Relaxed point defects in MgMoO4 (P2/c)

Each is one defect in a periodic cell, named by the atoms that it adds and removes. Nearby atoms may have rearranged, and its site needn't be the most stable one. Unless it was free, the lattice is the bulk crystal's, which may come from another functional.

Ni in place of one Mg atom (Mg15Mo16NiO64, atomic moments summing to 2 μB), loosely relaxed in r2SCAN:
96
Lattice="9.3801 -5.7002 0.0075 -9.3801 -5.7002 -0.0075 0.0024 -5.7002 -9.7688" pbc="T T T"
O -3.357 -14.858 -9.483
O 1.307 -14.884 -9.45
O -3.361 -9.153 -9.481
O 1.332 -9.154 -9.473
O -3.538 -12.091 -9.292
O 1.139 -12.094 -9.29
O 5.832 -12.094 -9.288
O 1.146 -6.376 -9.285
Mo -2.329 -13.171 -8.563
Mg -4.691 -10.394 -8.554
Mo -2.342 -7.469 -8.554
Ni 0.003 -16.183 -8.55
Mo 2.334 -13.172 -8.534
Mg 0.002 -10.392 -8.549
Mg 4.696 -10.394 -8.545
Mo 2.349 -7.469 -8.546
O -5.826 -12.095 -7.812
O -1.134 -12.094 -7.809
O 3.544 -12.092 -7.807
O -1.14 -6.375 -7.814
O -1.302 -14.883 -7.648
O -6.018 -9.158 -7.624
O -1.327 -9.153 -7.625
O 3.366 -9.155 -7.617
O 1.337 -13.622 -7.015
O -3.353 -7.931 -7.035
O 1.333 -7.926 -7.032
O 6.046 -7.949 -7.035
O -3.543 -10.704 -6.854
O 1.148 -10.697 -6.85
O 1.129 -4.981 -6.88
O 5.845 -10.71 -6.848
Mg 0 -12.392 -6.104
Mo -7.039 -9.627 -6.116
Mo -2.345 -9.625 -6.11
Mo 2.351 -9.625 -6.102
Mo 7.054 -9.631 -6.119
Mg -4.69 -6.703 -6.111
Mg -0.001 -6.692 -6.11
Mg 4.699 -6.715 -6.108
O -5.845 -10.716 -5.376
O -1.142 -10.704 -5.367
O 3.55 -10.709 -5.363
O -1.131 -5.009 -5.369
O -6.019 -7.944 -5.184
O -1.328 -7.936 -5.181
O 3.367 -7.944 -5.171
O 8.06 -7.938 -5.177
O -8.049 -9.167 -4.596
O -3.36 -9.166 -4.597
O 1.332 -9.165 -4.591
O 6.034 -9.169 -4.597
O 1.147 -12.092 -4.406
O -3.544 -6.397 -4.408
O 1.151 -6.398 -4.41
O 5.836 -6.397 -4.408
Mg -4.689 -10.405 -3.669
Mg 0.001 -10.399 -3.666
Mg 4.691 -10.386 -3.661
Mo -7.034 -7.473 -3.671
Mo -2.343 -7.474 -3.666
Mo 2.346 -7.481 -3.657
Mo 7.037 -7.479 -3.666
Mg 0.001 -4.699 -3.664
O -1.148 -12.099 -2.921
O -5.832 -6.397 -2.93
O -1.143 -6.391 -2.924
O 3.547 -6.398 -2.915
O -6.018 -9.167 -2.74
O -1.329 -9.166 -2.741
O 3.349 -9.168 -2.725
O -1.33 -3.465 -2.738
O -3.358 -7.943 -2.152
O 6.016 -7.943 -2.152
O 1.323 -7.938 -2.145
O 1.331 -2.236 -2.149
O 1.133 -10.709 -1.961
O -3.547 -5.008 -1.965
O 1.144 -5.004 -1.961
O 5.847 -5.016 -1.953
Mo -2.339 -9.626 -1.222
Mo 2.328 -9.632 -1.203
Mg -4.687 -6.703 -1.226
Mg 0.002 -6.692 -1.225
Mg 4.683 -6.715 -1.214
Mo -2.349 -3.924 -1.226
Mo 2.347 -3.925 -1.219
Mg 0.004 -0.992 -1.221
O -1.126 -10.681 -0.451
O -5.842 -5.011 -0.481
O -1.146 -4.997 -0.478
O 3.545 -5.005 -0.475
O -1.334 -7.922 -0.313
O 3.336 -7.949 -0.287
O -1.33 -2.226 -0.298
O 3.357 -2.233 -0.294

Ni in place of one Mg atom (Mg15Mo16NiO64, charge +2), loosely relaxed in r2SCAN:
96
Lattice="9.3801 -5.7002 0.0075 -9.3801 -5.7002 -0.0075 0.0024 -5.7002 -9.7688" pbc="T T T"
O -3.334 -14.855 -9.496
O -3.358 -9.115 -9.473
O 1.333 -9.109 -9.475
O 1.221 -14.96 -9.363
O -3.515 -12.092 -9.287
O 1.128 -12.084 -9.284
O 5.839 -12.096 -9.289
O 1.111 -6.276 -9.242
Mo -2.275 -13.155 -8.608
Mg -4.672 -10.381 -8.55
Mg 0.01 -10.354 -8.55
Mo -2.327 -7.455 -8.563
Ni 0.012 -16.219 -8.545
Mo 2.287 -13.159 -8.49
Mg 4.695 -10.38 -8.545
Mo 2.355 -7.455 -8.531
O -5.815 -12.094 -7.804
O -1.111 -12.086 -7.814
O 3.534 -12.1 -7.813
O -1.09 -6.274 -7.846
O -1.199 -14.962 -7.728
O -6.024 -9.159 -7.605
O -1.315 -9.111 -7.625
O 3.376 -9.116 -7.626
O 6.153 -8.006 -7.056
O 1.316 -13.607 -6.992
O -3.32 -7.899 -7.037
O 1.338 -7.908 -7.036
O 1.061 -4.936 -6.974
O -3.525 -10.703 -6.861
O 1.165 -10.676 -6.854
O 5.864 -10.726 -6.855
Mg -0.012 -12.373 -6.087
Mo 7.041 -9.651 -6.092
Mo -7.028 -9.622 -6.11
Mo -2.332 -9.627 -6.108
Mo 2.371 -9.619 -6.099
Mg 4.746 -6.751 -6.116
Mg -4.698 -6.727 -6.11
Mg -0.001 -6.688 -6.115
O -5.87 -10.742 -5.392
O -1.127 -10.701 -5.37
O 3.565 -10.719 -5.383
O -1.125 -5.02 -5.378
O -6.033 -7.988 -5.204
O 8.07 -7.954 -5.163
O -1.314 -7.936 -5.176
O 3.379 -7.944 -5.17
O -8.048 -9.178 -4.604
O -3.348 -9.18 -4.6
O 1.353 -9.162 -4.587
O 6.034 -9.21 -4.61
O 1.158 -12.09 -4.401
O -3.543 -6.421 -4.398
O 1.164 -6.371 -4.432
O 5.853 -6.422 -4.411
Mg -4.678 -10.431 -3.663
Mg 0.019 -10.395 -3.665
Mg 4.7 -10.432 -3.664
Mo -7.041 -7.484 -3.665
Mo -2.322 -7.484 -3.671
Mo 2.329 -7.472 -3.674
Mg 0.001 -4.694 -3.659
Mo 7.07 -7.474 -3.647
O -1.142 -12.075 -2.897
O -5.819 -6.423 -2.939
O -1.14 -6.392 -2.928
O 3.548 -6.426 -2.905
O -6.013 -9.18 -2.733
O -1.312 -9.179 -2.728
O 3.365 -9.215 -2.71
O -1.335 -3.462 -2.741
O 1.328 -7.955 -2.16
O 1.333 -2.236 -2.151
O -3.33 -7.987 -2.133
O 6.021 -7.942 -2.148
O 1.146 -5.003 -1.956
O 1.141 -10.719 -1.944
O -3.55 -5.018 -1.947
O 5.891 -5.041 -1.928
Mo 2.363 -9.651 -1.227
Mo -2.328 -9.62 -1.222
Mg 4.655 -6.751 -1.197
Mg -4.664 -6.726 -1.229
Mg 0.027 -6.676 -1.242
Mo -2.357 -3.92 -1.229
Mo 2.349 -3.927 -1.217
Mg 0.024 -0.988 -1.209
O -5.845 -5.029 -0.47
O -1.15 -4.975 -0.475
O 3.544 -5.002 -0.463
O -1.042 -10.636 -0.346
O 3.24 -8.009 -0.269
O -6.04 -7.897 -0.296
O -1.3 -7.906 -0.336
O -1.317 -2.206 -0.288

Ni in place of one Mg atom (Mg15Mo16NiO64, charge +4), loosely relaxed in r2SCAN:
96
Lattice="9.3801 -5.7002 0.0075 -9.3801 -5.7002 -0.0075 0.0024 -5.7002 -9.7688" pbc="T T T"
O -3.388 -14.803 -9.5
O -3.484 -9.181 -9.473
O 1.236 -14.881 -9.376
O 1.331 -9.083 -9.446
O -3.561 -12.059 -9.273
O 5.881 -12.114 -9.287
O 1.141 -12.037 -9.291
O 0.587 -6.424 -8.987
Mo -2.575 -7.818 -8.723
Mo -2.307 -13.108 -8.592
Mg 4.786 -10.471 -8.58
Ni 0.004 -16.041 -8.549
Mo 2.312 -13.108 -8.506
Mg -4.781 -10.473 -8.516
Mg 0.002 -10.361 -8.548
Mo 2.578 -7.816 -8.375
O -0.578 -6.423 -8.109
O -5.875 -12.115 -7.81
O 3.567 -12.059 -7.825
O -1.136 -12.037 -7.807
O -1.23 -14.882 -7.721
O -1.327 -9.082 -7.653
O 3.486 -9.181 -7.626
O -5.987 -9.103 -7.605
O 1.342 -13.553 -7.009
O 1.359 -7.996 -6.959
O 6.116 -7.978 -7.042
O -3.296 -7.832 -7.028
O 1.087 -4.826 -7.006
O -3.532 -10.65 -6.864
O 1.181 -10.665 -6.854
O 5.898 -10.734 -6.871
Mg -0.023 -12.386 -6.099
Mo -6.999 -9.57 -6.119
Mo -2.33 -9.614 -6.075
Mo 7.043 -9.632 -6.112
Mg -4.703 -6.692 -6.094
Mg 0.048 -6.72 -6.104
Mg 4.713 -6.725 -6.095
Mo 2.272 -9.642 -5.94
O -1.101 -5.037 -5.473
O -5.867 -10.732 -5.406
O -1.133 -10.7 -5.362
O 3.546 -10.721 -5.357
O -6.035 -7.953 -5.196
O -1.313 -7.928 -5.192
O 8.049 -7.933 -5.178
O 3.353 -7.984 -5.146
O -8.039 -9.152 -4.609
O -3.35 -9.164 -4.602
O 6.043 -9.2 -4.608
O 1.296 -9.243 -4.491
O 1.125 -12.07 -4.39
O -3.531 -6.404 -4.393
O 1.188 -6.41 -4.44
O 5.826 -6.377 -4.42
Mg -4.689 -10.383 -3.668
Mg 4.691 -10.421 -3.661
Mo -7.069 -7.463 -3.666
Mo -2.309 -7.463 -3.67
Mo 7.019 -7.456 -3.704
Mg 0.067 -4.752 -3.741
Mg -0.064 -10.452 -3.588
Mo 2.364 -7.457 -3.617
O -1.184 -12.111 -2.889
O -5.846 -6.404 -2.944
O -1.121 -6.371 -2.939
O 3.557 -6.378 -2.901
O -1.293 -3.543 -2.838
O -6.028 -9.164 -2.733
O -1.337 -9.151 -2.728
O 3.341 -9.201 -2.712
O 6.03 -7.984 -2.174
O -3.342 -7.953 -2.14
O 1.335 -7.933 -2.143
O 1.315 -2.228 -2.138
O -3.544 -5.021 -1.971
O 1.136 -5.001 -1.966
O 1.103 -10.737 -1.855
O 5.871 -5.032 -1.92
Mo -2.269 -3.942 -1.389
Mo 2.332 -3.914 -1.251
Mo -2.377 -9.57 -1.217
Mo 2.34 -9.632 -1.209
Mg -4.674 -6.693 -1.242
Mg 0.025 -6.686 -1.229
Mg 4.669 -6.724 -1.225
Mg -0.045 -1.019 -1.224
O -5.897 -5.034 -0.456
O -1.18 -4.965 -0.473
O 3.534 -4.951 -0.464
O -1.357 -2.295 -0.368
O -1.083 -10.527 -0.323
O 3.267 -7.978 -0.28
O -1.339 -7.853 -0.319
O -6.082 -7.831 -0.308

Ni in place of one Mg atom (Mg15Mo16NiO64, charge -2), loosely relaxed in r2SCAN:
96
Lattice="9.3801 -5.7002 0.0075 -9.3801 -5.7002 -0.0075 0.0024 -5.7002 -9.7688" pbc="T T T"
O 1.294 -14.916 -9.456
O -3.356 -9.161 -9.481
O 1.326 -9.165 -9.465
O -3.344 -14.85 -9.446
O -3.539 -12.079 -9.3
O 1.14 -12.122 -9.28
O 5.816 -12.074 -9.269
O 1.142 -6.397 -9.305
Ni 0 -16.222 -8.55
Mo -2.358 -13.191 -8.57
Mg -4.707 -10.395 -8.559
Mo -2.333 -7.471 -8.567
Mo 2.362 -13.192 -8.529
Mg 0.002 -10.419 -8.55
Mg 4.711 -10.397 -8.539
Mo 2.338 -7.47 -8.533
O -5.809 -12.076 -7.831
O -1.136 -12.122 -7.819
O 3.545 -12.081 -7.799
O -1.134 -6.398 -7.795
O -6.033 -9.151 -7.659
O -1.289 -14.916 -7.64
O -1.32 -9.165 -7.632
O 3.36 -9.162 -7.617
O 1.341 -13.63 -7.004
O -3.353 -7.941 -7.012
O 1.323 -7.93 -7.014
O 6.027 -7.934 -7.031
O -3.547 -10.704 -6.859
O 1.14 -10.709 -6.856
O 1.112 -5.02 -6.857
O 5.838 -10.687 -6.831
Mg -0.006 -12.39 -6.113
Mo -7.072 -9.626 -6.123
Mo -2.354 -9.603 -6.123
Mo 2.339 -9.624 -6.106
Mo 7.087 -9.62 -6.127
Mg -4.674 -6.69 -6.11
Mg -0.001 -6.674 -6.1
Mg 4.679 -6.681 -6.12
O -5.833 -10.704 -5.39
O -1.147 -10.696 -5.381
O 3.545 -10.703 -5.362
O -1.12 -5.008 -5.331
O -6.006 -7.933 -5.17
O -1.324 -7.932 -5.176
O 3.374 -7.942 -5.18
O 8.049 -7.931 -5.2
O -8.068 -9.164 -4.592
O -3.358 -9.159 -4.588
O 1.321 -9.172 -4.6
O 6.042 -9.154 -4.553
O 1.139 -12.098 -4.424
O -3.541 -6.387 -4.407
O 1.161 -6.425 -4.387
O 5.821 -6.384 -4.409
Mg -4.689 -10.389 -3.669
Mg -0.009 -10.415 -3.68
Mg 4.691 -10.371 -3.661
Mo -7.033 -7.471 -3.677
Mo -2.345 -7.472 -3.661
Mo 7 -7.499 -3.68
Mo 2.384 -7.499 -3.643
Mg 0.011 -4.714 -3.65
O -1.158 -12.123 -2.942
O -5.835 -6.386 -2.931
O -1.137 -6.397 -2.908
O 3.562 -6.383 -2.914
O 3.34 -9.154 -2.769
O -6.02 -9.158 -2.748
O -1.31 -9.164 -2.744
O -1.319 -3.471 -2.73
O -3.371 -7.932 -2.167
O 1.328 -2.231 -2.154
O 1.336 -7.931 -2.121
O 6.01 -7.941 -2.142
O 1.123 -10.709 -1.997
O -3.542 -5 -1.968
O 1.149 -4.994 -1.947
O 5.834 -5.002 -1.939
Mo -2.306 -9.626 -1.212
Mo 2.295 -9.62 -1.194
Mg -4.705 -6.689 -1.227
Mg 0.009 -6.689 -1.217
Mg 4.704 -6.681 -1.202
Mo -2.336 -3.922 -1.224
Mo 2.358 -3.902 -1.204
Mg 0.002 -0.974 -1.23
O -1.108 -10.719 -0.472
O -5.835 -4.987 -0.498
O -1.138 -5.008 -0.474
O 3.549 -5.005 -0.47
O -1.338 -7.929 -0.324
O 3.359 -7.935 -0.29
O -1.319 -2.23 -0.315
O 3.356 -2.241 -0.319

Ni in place of one Mg atom (Mg15Mo16NiO64, charge -1, atomic moments summing to 1 μB), loosely relaxed in r2SCAN:
96
Lattice="9.3801 -5.7002 0.0075 -9.3801 -5.7002 -0.0075 0.0024 -5.7002 -9.7688" pbc="T T T"
O 1.319 -14.882 -9.459
O -3.352 -14.85 -9.475
O -3.36 -9.16 -9.492
O 1.331 -9.159 -9.477
O -3.535 -12.084 -9.303
O 1.143 -12.099 -9.291
O 5.818 -12.075 -9.275
O 1.146 -6.388 -9.299
Mo -2.338 -13.169 -8.568
Mg -4.693 -10.394 -8.556
Mg 0.005 -10.396 -8.553
Mo -2.345 -7.484 -8.564
Ni 0.001 -16.206 -8.548
Mo 2.349 -13.168 -8.537
Mg 4.707 -10.4 -8.545
Mo 2.352 -7.477 -8.543
O -5.811 -12.077 -7.826
O -1.131 -12.1 -7.815
O 3.545 -12.085 -7.799
O -1.135 -6.403 -7.793
O -1.307 -14.887 -7.644
O -6.019 -9.151 -7.637
O -1.324 -9.168 -7.628
O 3.374 -9.159 -7.616
O 1.339 -13.622 -7.017
O -3.36 -7.948 -7.02
O 1.335 -7.927 -7.024
O 6.045 -7.939 -7.038
O -3.548 -10.712 -6.853
O 1.147 -10.701 -6.858
O 1.131 -4.982 -6.886
O 5.845 -10.701 -6.84
Mg 0.002 -12.383 -6.109
Mo -7.044 -9.621 -6.125
Mo -2.35 -9.611 -6.119
Mo 2.349 -9.621 -6.108
Mo 7.069 -9.629 -6.12
Mg -4.675 -6.699 -6.111
Mg 0 -6.694 -6.107
Mg 4.696 -6.698 -6.121
O -5.845 -10.706 -5.381
O -1.143 -10.7 -5.372
O 3.551 -10.702 -5.364
O -1.12 -5.009 -5.359
O -6.014 -7.937 -5.188
O -1.323 -7.937 -5.172
O 3.377 -7.937 -5.176
O 8.062 -7.934 -5.19
O -8.052 -9.165 -4.606
O -3.359 -9.16 -4.585
O 1.332 -9.165 -4.596
O 6.041 -9.16 -4.585
O 1.147 -12.093 -4.416
O -3.541 -6.389 -4.407
O 1.16 -6.409 -4.406
O 5.832 -6.393 -4.412
Mg -4.687 -10.397 -3.671
Mg -0.001 -10.402 -3.676
Mg 4.693 -10.374 -3.664
Mo -7.029 -7.469 -3.675
Mo -2.344 -7.475 -3.666
Mo 2.368 -7.486 -3.652
Mo 7.03 -7.483 -3.675
Mg 0.012 -4.707 -3.661
O -1.149 -12.104 -2.928
O -5.83 -6.387 -2.935
O -1.137 -6.396 -2.922
O 3.561 -6.388 -2.917
O -6.014 -9.158 -2.753
O 3.348 -9.156 -2.751
O -1.321 -9.168 -2.732
O -1.32 -3.465 -2.746
O -3.358 -7.938 -2.15
O 6.016 -7.938 -2.156
O 1.332 -2.233 -2.159
O 1.331 -7.932 -2.135
O 1.128 -10.707 -1.976
O -3.542 -5.001 -1.973
O 1.151 -4.997 -1.962
O 5.851 -5.008 -1.952
Mo -2.33 -9.622 -1.216
Mo 2.319 -9.623 -1.206
Mg -4.694 -6.692 -1.231
Mg 0.007 -6.687 -1.227
Mg 4.699 -6.7 -1.206
Mo -2.338 -3.92 -1.232
Mo 2.355 -3.91 -1.216
Mg 0.008 -0.985 -1.224
O -5.834 -4.994 -0.494
O -1.137 -5.002 -0.481
O 3.553 -5.002 -0.477
O -1.125 -10.683 -0.446
O -1.329 -7.924 -0.316
O 3.349 -7.933 -0.288
O -1.323 -2.228 -0.315
O 3.364 -2.235 -0.313

Ni in place of one Mg atom (Mg15Mo16NiO64, charge +1, atomic moments summing to 1 μB), loosely relaxed in r2SCAN:
96
Lattice="9.3801 -5.7002 0.0075 -9.3801 -5.7002 -0.0075 0.0024 -5.7002 -9.7688" pbc="T T T"
O -3.349 -14.851 -9.489
O -3.36 -9.149 -9.484
O 1.327 -9.121 -9.481
O 1.302 -14.881 -9.446
O -3.525 -12.092 -9.29
O 1.143 -12.07 -9.301
O 5.832 -12.089 -9.287
O 1.113 -6.307 -9.246
Mo -2.301 -13.162 -8.584
Mg -4.682 -10.387 -8.554
Mg 0.009 -10.373 -8.555
Mo -2.353 -7.474 -8.554
Ni -0.004 -16.186 -8.534
Mo 2.326 -13.154 -8.546
Mg 4.693 -10.39 -8.544
Mo 2.342 -7.451 -8.543
O -5.827 -12.09 -7.809
O -1.119 -12.091 -7.813
O 3.543 -12.088 -7.813
O -1.147 -6.386 -7.801
O -1.252 -14.937 -7.692
O -6.022 -9.155 -7.628
O -1.331 -9.16 -7.621
O 3.368 -9.129 -7.628
O 1.334 -13.607 -7.027
O 6.104 -7.98 -7.045
O -3.361 -7.945 -7.036
O 1.333 -7.914 -7.038
O 1.047 -4.923 -6.98
O -3.544 -10.721 -6.852
O 1.157 -10.684 -6.857
O 5.852 -10.721 -6.849
Mg 0.003 -12.386 -6.104
Mo -7.049 -9.604 -6.135
Mo -2.344 -9.638 -6.111
Mo 2.361 -9.62 -6.105
Mo 7.043 -9.646 -6.102
Mg -4.696 -6.719 -6.115
Mg -0.01 -6.704 -6.11
Mg 4.723 -6.731 -6.117
O -5.886 -10.719 -5.404
O -1.138 -10.71 -5.365
O 3.557 -10.711 -5.375
O -1.131 -5.021 -5.376
O -6.037 -7.97 -5.207
O -1.327 -7.948 -5.175
O 3.377 -7.939 -5.175
O 8.067 -7.946 -5.172
O -8.062 -9.167 -4.621
O -3.355 -9.179 -4.589
O 1.341 -9.158 -4.598
O 6.035 -9.189 -4.607
O 1.153 -12.091 -4.41
O -3.549 -6.414 -4.401
O 1.16 -6.385 -4.432
O 5.845 -6.411 -4.41
Mg -4.689 -10.416 -3.673
Mg 0.015 -10.397 -3.671
Mg 4.685 -10.395 -3.659
Mo -7.039 -7.475 -3.671
Mo -2.338 -7.485 -3.672
Mo 2.348 -7.471 -3.666
Mo 7.061 -7.471 -3.656
Mg 0.002 -4.701 -3.667
O -1.145 -12.078 -2.897
O -5.825 -6.407 -2.944
O -1.144 -6.399 -2.933
O 3.553 -6.392 -2.92
O -6.02 -9.166 -2.747
O -1.313 -9.178 -2.718
O 3.352 -9.169 -2.728
O -1.328 -3.461 -2.749
O 1.329 -7.932 -2.159
O 6.024 -7.941 -2.157
O 1.329 -2.23 -2.156
O -3.338 -7.974 -2.132
O 1.14 -10.711 -1.958
O -3.543 -5.012 -1.967
O 1.146 -4.995 -1.967
O 5.888 -5.027 -1.932
Mo -2.325 -9.613 -1.209
Mo 2.337 -9.63 -1.211
Mg -4.677 -6.702 -1.23
Mg 0.016 -6.681 -1.238
Mg 4.684 -6.721 -1.215
Mo -2.348 -3.922 -1.233
Mo 2.345 -3.917 -1.223
Mg 0.014 -0.986 -1.203
O -5.838 -5.006 -0.483
O -1.144 -4.99 -0.485
O 3.547 -4.985 -0.475
O -1.058 -10.628 -0.333
O -6.042 -7.898 -0.307
O -1.314 -7.91 -0.321
O 3.328 -7.946 -0.291
O -1.331 -2.219 -0.297

Ni in place of one Mg atom (Mg15Mo16NiO64, charge +3, atomic moments summing to 0.8 μB), loosely relaxed in r2SCAN:
96
Lattice="9.3801 -5.7002 0.0075 -9.3801 -5.7002 -0.0075 0.0024 -5.7002 -9.7688" pbc="T T T"
O -3.308 -14.854 -9.482
O -3.364 -9.113 -9.473
O 1.338 -9.11 -9.473
O 1.191 -14.984 -9.334
O -3.515 -12.089 -9.291
O 1.131 -12.094 -9.282
O 5.838 -12.096 -9.287
O 1.109 -6.279 -9.245
Mo -2.274 -13.149 -8.62
Mo -2.328 -7.455 -8.564
Ni 0.008 -16.217 -8.546
Mo 2.295 -13.146 -8.473
Mg -4.675 -10.378 -8.547
Mg 4.699 -10.377 -8.55
Mg 0.01 -10.347 -8.548
Mo 2.352 -7.455 -8.532
O -1.176 -14.98 -7.758
O -5.816 -12.094 -7.808
O -1.11 -12.094 -7.814
O 3.537 -12.088 -7.806
O -1.09 -6.276 -7.846
O -6.053 -9.154 -7.625
O -1.318 -9.109 -7.623
O 3.384 -9.115 -7.623
O 6.177 -8.018 -7.056
O 1.298 -13.605 -6.988
O -3.326 -7.905 -7.036
O 1.339 -7.912 -7.039
O 1.056 -4.938 -6.976
O -3.53 -10.709 -6.862
O 1.169 -10.679 -6.853
O 5.873 -10.721 -6.859
Mg -0.019 -12.363 -6.079
Mo -7.047 -9.622 -6.097
Mo -2.339 -9.632 -6.11
Mo 2.377 -9.624 -6.103
Mo 7.011 -9.645 -6.051
Mg -4.696 -6.735 -6.105
Mg -0.007 -6.691 -6.12
Mg 4.748 -6.748 -6.122
O -5.877 -10.736 -5.398
O -1.13 -10.699 -5.37
O 3.572 -10.721 -5.385
O -1.133 -5.011 -5.376
O -6.044 -7.991 -5.214
O 8.059 -7.956 -5.158
O -1.314 -7.936 -5.174
O 3.378 -7.935 -5.177
O -8.06 -9.176 -4.601
O -3.349 -9.179 -4.598
O 1.361 -9.155 -4.586
O 6.012 -9.221 -4.594
O 1.159 -12.088 -4.398
O -3.541 -6.425 -4.399
O 1.159 -6.357 -4.438
O 5.853 -6.427 -4.409
Mg 4.701 -10.469 -3.661
Mg -4.681 -10.433 -3.666
Mg 0.026 -10.39 -3.674
Mo -7.044 -7.481 -3.662
Mo -2.317 -7.482 -3.673
Mo 2.322 -7.459 -3.692
Mg -0.008 -4.689 -3.652
Mo 7.075 -7.458 -3.628
O -1.14 -12.058 -2.889
O -5.818 -6.424 -2.936
O -1.14 -6.389 -2.929
O 3.545 -6.429 -2.91
O -6.012 -9.178 -2.736
O -1.302 -9.177 -2.731
O 3.389 -9.223 -2.727
O -1.344 -3.455 -2.74
O 1.339 -7.957 -2.161
O 1.333 -2.236 -2.153
O -3.317 -7.992 -2.122
O 6.021 -7.935 -2.142
O 1.149 -4.999 -1.956
O 1.152 -10.71 -1.948
O -3.555 -5.02 -1.941
O 5.895 -5.038 -1.928
Mo 2.392 -9.643 -1.272
Mo -2.316 -9.625 -1.235
Mg -4.665 -6.736 -1.229
Mg 0.037 -6.661 -1.248
Mg 4.65 -6.749 -1.195
Mo -2.359 -3.923 -1.224
Mo 2.357 -3.931 -1.216
Mg 0.027 -0.99 -1.206
O -5.855 -5.021 -0.467
O -1.151 -4.978 -0.473
O 3.548 -5.009 -0.464
O -1.039 -10.64 -0.349
O 3.216 -8.019 -0.265
O -1.277 -7.907 -0.339
O -1.318 -2.211 -0.287
O 3.345 -2.204 -0.289

Ni in place of one Mg atom (Mg15Mo16NiO64, charge +4), loosely relaxed in HSE06:
96
Lattice="9.3801 -5.7002 0.0075 -9.3801 -5.7002 -0.0075 0.0024 -5.7002 -9.7688" pbc="T T T"
O -3.379 -14.804 -9.512
O -3.512 -9.2 -9.466
O 1.229 -14.867 -9.382
O 1.351 -9.074 -9.449
O 5.866 -12.157 -9.298
O -3.548 -12.079 -9.254
O 1.149 -12.042 -9.281
O 0.558 -6.364 -8.973
Mo -2.626 -7.855 -8.723
Mo -2.297 -13.115 -8.584
Mg 4.802 -10.492 -8.604
Ni 0.004 -16.02 -8.549
Mo 2.302 -13.114 -8.514
Mg -4.797 -10.493 -8.493
Mg 0.003 -10.333 -8.549
Mo 2.628 -7.853 -8.373
O -0.548 -6.363 -8.123
O -5.86 -12.157 -7.799
O 3.554 -12.079 -7.844
O -1.144 -12.043 -7.818
O -1.223 -14.869 -7.715
O 3.514 -9.2 -7.632
O -5.995 -9.104 -7.593
O -1.346 -9.074 -7.649
O 1.359 -13.542 -7.016
O 1.386 -8.006 -6.98
O 6.129 -7.982 -7.043
O -3.304 -7.834 -7.036
O 1.093 -4.798 -7.013
O 5.919 -10.724 -6.878
O -3.516 -10.637 -6.842
O 1.193 -10.642 -6.838
Mg -0.022 -12.404 -6.101
Mo -7.003 -9.564 -6.122
Mo -2.325 -9.606 -6.073
Mo 7.043 -9.633 -6.123
Mg 4.725 -6.75 -6.079
Mg -4.718 -6.708 -6.091
Mg 0.057 -6.728 -6.116
Mo 2.259 -9.629 -5.919
O -1.112 -5.016 -5.483
O -5.885 -10.714 -5.419
O -1.139 -10.683 -5.375
O 3.533 -10.699 -5.366
O -6.05 -7.955 -5.188
O -1.315 -7.927 -5.187
O 8.039 -7.925 -5.165
O 3.339 -7.99 -5.134
O -3.337 -9.16 -4.61
O 6.054 -9.202 -4.629
O -8.034 -9.147 -4.618
O 1.294 -9.256 -4.487
O 1.133 -12.088 -4.377
O -3.52 -6.421 -4.382
O 1.196 -6.429 -4.432
O 5.839 -6.39 -4.404
Mg 0.078 -4.747 -3.754
Mg -4.689 -10.356 -3.668
Mg 4.692 -10.407 -3.661
Mo -7.074 -7.468 -3.663
Mo -2.304 -7.467 -3.673
Mo 7.024 -7.462 -3.707
Mg -0.075 -10.447 -3.574
Mo 2.359 -7.461 -3.613
O -5.857 -6.422 -2.955
O -1.129 -6.388 -2.953
O -1.193 -12.13 -2.898
O 3.545 -6.39 -2.918
O -1.291 -3.556 -2.841
O -6.04 -9.16 -2.725
O 3.329 -9.203 -2.692
O -1.343 -9.147 -2.718
O 6.044 -7.99 -2.186
O 1.343 -7.926 -2.156
O -3.327 -7.956 -2.148
O 1.317 -2.227 -2.142
O -3.531 -4.999 -1.961
O 1.141 -4.984 -1.952
O 5.888 -5.013 -1.908
O 1.114 -10.716 -1.844
Mo -2.257 -3.93 -1.41
Mo 2.327 -3.907 -1.256
Mo -2.373 -9.565 -1.213
Mo 2.341 -9.633 -1.197
Mg -4.66 -6.709 -1.244
Mg 0.024 -6.705 -1.227
Mg 4.657 -6.75 -1.242
Mg -0.055 -1.027 -1.211
O -1.192 -4.942 -0.489
O 3.518 -4.937 -0.486
O -5.917 -5.024 -0.449
O -1.089 -10.501 -0.315
O 3.253 -7.982 -0.279
O -6.074 -7.835 -0.299
O -1.356 -7.843 -0.313
O -1.385 -2.306 -0.347
